Relaxed structures from a DFT study of HCHO adsorbed on Mo(110)

They can include metastable forms and reference structures, such as a clean host or a free molecule. Learned potentials proposed many of the starting structures, and made any amorphous part.

A slab (CH2Mo64O), relaxed in rev-vdW-DF2 with the first 32 atoms held:
68
Lattice="10.9074 0 0 -3.6358 10.2836 0 0 0 22.5" pbc="T T F"
Mo 0 0 6
Mo 2.727 0 6
Mo 5.454 0 6
Mo 8.181 0 6
Mo -0.909 2.571 6
Mo 1.818 2.571 6
Mo 4.545 2.571 6
Mo 7.272 2.571 6
Mo -1.818 5.142 6
Mo 0.909 5.142 6
Mo 3.636 5.142 6
Mo 6.363 5.142 6
Mo -2.727 7.713 6
Mo 0 7.713 6
Mo 2.727 7.713 6
Mo 5.454 7.713 6
Mo 0.909 1.285 8.226
Mo 3.636 1.285 8.226
Mo 6.363 1.285 8.226
Mo 9.089 1.285 8.226
Mo 0 3.856 8.226
Mo 2.727 3.856 8.226
Mo 5.454 3.856 8.226
Mo 8.181 3.856 8.226
Mo -0.909 6.427 8.226
Mo 1.818 6.427 8.226
Mo 4.545 6.427 8.226
Mo 7.272 6.427 8.226
Mo -1.818 8.998 8.226
Mo 0.909 8.998 8.226
Mo 3.636 8.998 8.226
Mo 6.363 8.998 8.226
Mo 3.659 5.158 10.44
Mo 7.247 10.26 10.433
Mo 2.721 0.008 10.464
Mo 5.441 0.013 10.47
Mo 8.173 0.001 10.464
Mo -0.905 2.567 10.479
Mo 1.82 2.578 10.47
Mo 4.544 2.578 10.467
Mo 7.272 2.573 10.463
Mo -1.804 5.129 10.466
Mo 0.92 5.133 10.479
Mo 6.371 5.139 10.462
Mo -2.724 7.704 10.461
Mo -0.002 7.716 10.451
Mo 2.725 7.719 10.468
Mo 5.453 7.712 10.462
Mo 0.874 1.195 12.59
Mo 6.347 1.293 12.598
Mo 9.065 1.287 12.604
Mo 8.22 3.842 12.604
Mo 2.784 3.888 12.636
Mo 5.447 3.856 12.602
Mo -0.879 6.409 12.604
Mo 4.558 6.422 12.596
Mo 7.269 6.428 12.593
Mo 1.818 6.481 12.575
Mo -1.801 8.967 12.59
Mo 0.877 9.034 12.598
Mo 3.646 8.996 12.602
Mo 6.34 8.993 12.59
Mo 3.586 1.315 12.67
Mo 0.004 3.89 12.688
O 1.523 3.495 14.244
C 2.002 2.14 14.328
H 1.113 1.477 14.637
H 2.711 2.03 15.168

A slab (CH2Mo64O), relaxed in rev-vdW-DF2 with the first 32 atoms held:
68
Lattice="10.9074 0 0 -3.6358 10.2836 0 0 0 22.5" pbc="T T F"
Mo 0 0 6
Mo 2.727 0 6
Mo 5.454 0 6
Mo 8.181 0 6
Mo -0.909 2.571 6
Mo 1.818 2.571 6
Mo 4.545 2.571 6
Mo 7.272 2.571 6
Mo -1.818 5.142 6
Mo 0.909 5.142 6
Mo 3.636 5.142 6
Mo 6.363 5.142 6
Mo -2.727 7.713 6
Mo 0 7.713 6
Mo 2.727 7.713 6
Mo 5.454 7.713 6
Mo 0.909 1.285 8.226
Mo 3.636 1.285 8.226
Mo 6.363 1.285 8.226
Mo 9.089 1.285 8.226
Mo 0 3.856 8.226
Mo 2.727 3.856 8.226
Mo 5.454 3.856 8.226
Mo 8.181 3.856 8.226
Mo -0.909 6.427 8.226
Mo 1.818 6.427 8.226
Mo 4.545 6.427 8.226
Mo 7.272 6.427 8.226
Mo -1.818 8.998 8.226
Mo 0.909 8.998 8.226
Mo 3.636 8.998 8.226
Mo 6.363 8.998 8.226
Mo -0.007 7.719 10.448
Mo 5.453 0.003 10.46
Mo 8.178 0.003 10.474
Mo 1.805 2.584 10.48
Mo 4.542 2.579 10.455
Mo 7.266 2.577 10.453
Mo 9.992 2.564 10.46
Mo -1.805 5.136 10.473
Mo 0.918 5.145 10.474
Mo 3.649 5.141 10.461
Mo 6.366 5.143 10.461
Mo -2.724 7.708 10.457
Mo 2.723 7.715 10.476
Mo 5.455 7.715 10.466
Mo -0.91 10.28 10.452
Mo 7.273 10.27 10.455
Mo 0.937 1.276 12.609
Mo 3.654 1.278 12.591
Mo 6.355 1.293 12.605
Mo 9.035 1.301 12.579
Mo 5.433 3.862 12.608
Mo 8.186 3.855 12.598
Mo 4.554 6.424 12.602
Mo 7.258 6.436 12.602
Mo -0.925 6.457 12.601
Mo 1.803 6.486 12.561
Mo -1.809 8.997 12.602
Mo 0.906 9.013 12.604
Mo 3.652 8.999 12.605
Mo 6.37 8.996 12.597
Mo 2.777 3.796 12.665
Mo -0.02 3.884 12.723
O 1.38 3.87 14.335
C 0.643 2.686 14.484
H 1.307 1.773 14.646
H -0.086 2.75 15.304

A slab (CH2Mo64O), relaxed in rev-vdW-DF2 with the first 32 atoms held:
68
Lattice="10.9074 0 0 -3.6358 10.2836 0 0 0 22.5" pbc="T T F"
Mo 0 0 6
Mo 2.727 0 6
Mo 5.454 0 6
Mo 8.181 0 6
Mo -0.909 2.571 6
Mo 1.818 2.571 6
Mo 4.545 2.571 6
Mo 7.272 2.571 6
Mo -1.818 5.142 6
Mo 0.909 5.142 6
Mo 3.636 5.142 6
Mo 6.363 5.142 6
Mo -2.727 7.713 6
Mo 0 7.713 6
Mo 2.727 7.713 6
Mo 5.454 7.713 6
Mo 0.909 1.285 8.226
Mo 3.636 1.285 8.226
Mo 6.363 1.285 8.226
Mo 9.089 1.285 8.226
Mo 0 3.856 8.226
Mo 2.727 3.856 8.226
Mo 5.454 3.856 8.226
Mo 8.181 3.856 8.226
Mo -0.909 6.427 8.226
Mo 1.818 6.427 8.226
Mo 4.545 6.427 8.226
Mo 7.272 6.427 8.226
Mo -1.818 8.998 8.226
Mo 0.909 8.998 8.226
Mo 3.636 8.998 8.226
Mo 6.363 8.998 8.226
Mo 3.643 5.17 10.44
Mo 7.257 10.253 10.432
Mo 2.722 0.003 10.479
Mo 5.437 0.009 10.466
Mo 8.171 0 10.461
Mo -0.899 2.568 10.464
Mo 1.824 2.575 10.47
Mo 4.533 2.579 10.479
Mo 7.275 2.57 10.451
Mo -1.802 5.135 10.47
Mo 0.916 5.143 10.467
Mo 6.369 5.142 10.468
Mo -2.723 7.706 10.464
Mo 0.002 7.714 10.463
Mo 2.721 7.72 10.462
Mo 5.453 7.712 10.463
Mo 0.835 1.223 12.591
Mo 6.335 1.308 12.604
Mo 9.054 1.29 12.59
Mo 8.224 3.838 12.598
Mo 2.738 3.921 12.636
Mo 5.504 3.874 12.575
Mo -0.896 6.415 12.598
Mo 1.82 6.421 12.602
Mo 4.535 6.438 12.595
Mo 7.266 6.437 12.602
Mo -1.808 8.977 12.604
Mo 0.882 9.03 12.604
Mo 3.638 8.996 12.593
Mo 6.366 8.976 12.59
Mo 3.666 1.301 12.687
Mo 0.043 3.818 12.67
O 2.787 2.599 14.243
C 1.35 2.598 14.328
H 1.023 1.537 14.635
H 1.009 3.228 15.168

A slab (CH2Mo64O), relaxed in rev-vdW-DF2 with the first 32 atoms held:
68
Lattice="10.9074 0 0 -3.6358 10.2836 0 0 0 22.5" pbc="T T F"
Mo 0 0 6
Mo 2.727 0 6
Mo 5.454 0 6
Mo 8.181 0 6
Mo -0.909 2.571 6
Mo 1.818 2.571 6
Mo 4.545 2.571 6
Mo 7.272 2.571 6
Mo -1.818 5.142 6
Mo 0.909 5.142 6
Mo 3.636 5.142 6
Mo 6.363 5.142 6
Mo -2.727 7.713 6
Mo 0 7.713 6
Mo 2.727 7.713 6
Mo 5.454 7.713 6
Mo 0.909 1.285 8.226
Mo 3.636 1.285 8.226
Mo 6.363 1.285 8.226
Mo 9.089 1.285 8.226
Mo 0 3.856 8.226
Mo 2.727 3.856 8.226
Mo 5.454 3.856 8.226
Mo 8.181 3.856 8.226
Mo -0.909 6.427 8.226
Mo 1.818 6.427 8.226
Mo 4.545 6.427 8.226
Mo 7.272 6.427 8.226
Mo -1.818 8.998 8.226
Mo 0.909 8.998 8.226
Mo 3.636 8.998 8.226
Mo 6.363 8.998 8.226
Mo 1.794 2.554 10.44
Mo 5.478 7.736 10.433
Mo 0 0.001 10.463
Mo 8.177 0.009 10.461
Mo 4.534 2.579 10.479
Mo 7.258 2.584 10.466
Mo 9.99 2.574 10.462
Mo 0.91 5.135 10.467
Mo 3.633 5.135 10.47
Mo 6.359 5.146 10.479
Mo 9.089 5.14 10.463
Mo -2.719 7.711 10.464
Mo 0.012 7.699 10.47
Mo 2.733 7.705 10.464
Mo -0.907 10.278 10.468
Mo 1.82 10.28 10.451
Mo 3.636 1.232 12.576
Mo 0.896 1.29 12.596
Mo 6.332 1.304 12.604
Mo 9.092 1.285 12.593
Mo 2.67 3.824 12.636
Mo 0.006 3.858 12.602
Mo 8.141 3.87 12.604
Mo -0.894 6.419 12.599
Mo 7.296 6.426 12.605
Mo 4.579 6.518 12.591
Mo -1.829 9.001 12.602
Mo 0.941 8.963 12.598
Mo 3.619 9.03 12.591
Mo 6.385 9.003 12.59
Mo 5.449 3.824 12.688
Mo 1.869 6.399 12.67
O 3.93 4.22 14.244
C 3.453 5.575 14.328
H 4.343 6.236 14.641
H 2.742 5.685 15.165

A slab (CH2Mo64O), relaxed in rev-vdW-DF2 with the first 32 atoms held:
68
Lattice="10.9074 0 0 -3.6358 10.2836 0 0 0 22.5" pbc="T T F"
Mo 0 0 6
Mo 2.727 0 6
Mo 5.454 0 6
Mo 8.181 0 6
Mo -0.909 2.571 6
Mo 1.818 2.571 6
Mo 4.545 2.571 6
Mo 7.272 2.571 6
Mo -1.818 5.142 6
Mo 0.909 5.142 6
Mo 3.636 5.142 6
Mo 6.363 5.142 6
Mo -2.727 7.713 6
Mo 0 7.713 6
Mo 2.727 7.713 6
Mo 5.454 7.713 6
Mo 0.909 1.285 8.226
Mo 3.636 1.285 8.226
Mo 6.363 1.285 8.226
Mo 9.089 1.285 8.226
Mo 0 3.856 8.226
Mo 2.727 3.856 8.226
Mo 5.454 3.856 8.226
Mo 8.181 3.856 8.226
Mo -0.909 6.427 8.226
Mo 1.818 6.427 8.226
Mo 4.545 6.427 8.226
Mo 7.272 6.427 8.226
Mo -1.818 8.998 8.226
Mo 0.909 8.998 8.226
Mo 3.636 8.998 8.226
Mo 6.363 8.998 8.226
Mo 2.722 0.017 10.449
Mo 6.345 5.141 10.449
Mo 0.007 0.001 10.465
Mo 5.454 0.002 10.465
Mo -0.904 2.574 10.464
Mo 1.816 2.574 10.459
Mo 4.545 2.571 10.468
Mo 7.27 2.57 10.465
Mo 0.909 5.142 10.458
Mo 3.632 5.142 10.459
Mo 9.069 5.137 10.453
Mo -2.719 7.707 10.486
Mo -0.002 7.733 10.453
Mo 2.726 7.707 10.464
Mo 5.455 7.706 10.465
Mo 4.546 10.283 10.46
Mo 0.917 1.251 12.607
Mo 3.623 1.281 12.6
Mo 6.358 1.289 12.605
Mo 9.081 1.287 12.608
Mo 0.002 3.84 12.603
Mo 8.17 3.841 12.576
Mo 2.723 3.859 12.593
Mo 5.453 3.869 12.6
Mo -0.842 6.38 12.639
Mo 1.834 6.431 12.602
Mo 4.58 6.431 12.608
Mo 0.92 9.014 12.576
Mo 3.631 9.006 12.608
Mo 6.288 9.051 12.595
Mo 7.239 6.448 12.654
Mo -1.848 9.022 12.654
O -2.157 7.309 14.047
C -1.155 6.599 14.791
H -1.594 5.777 15.368
H -0.526 7.284 15.369
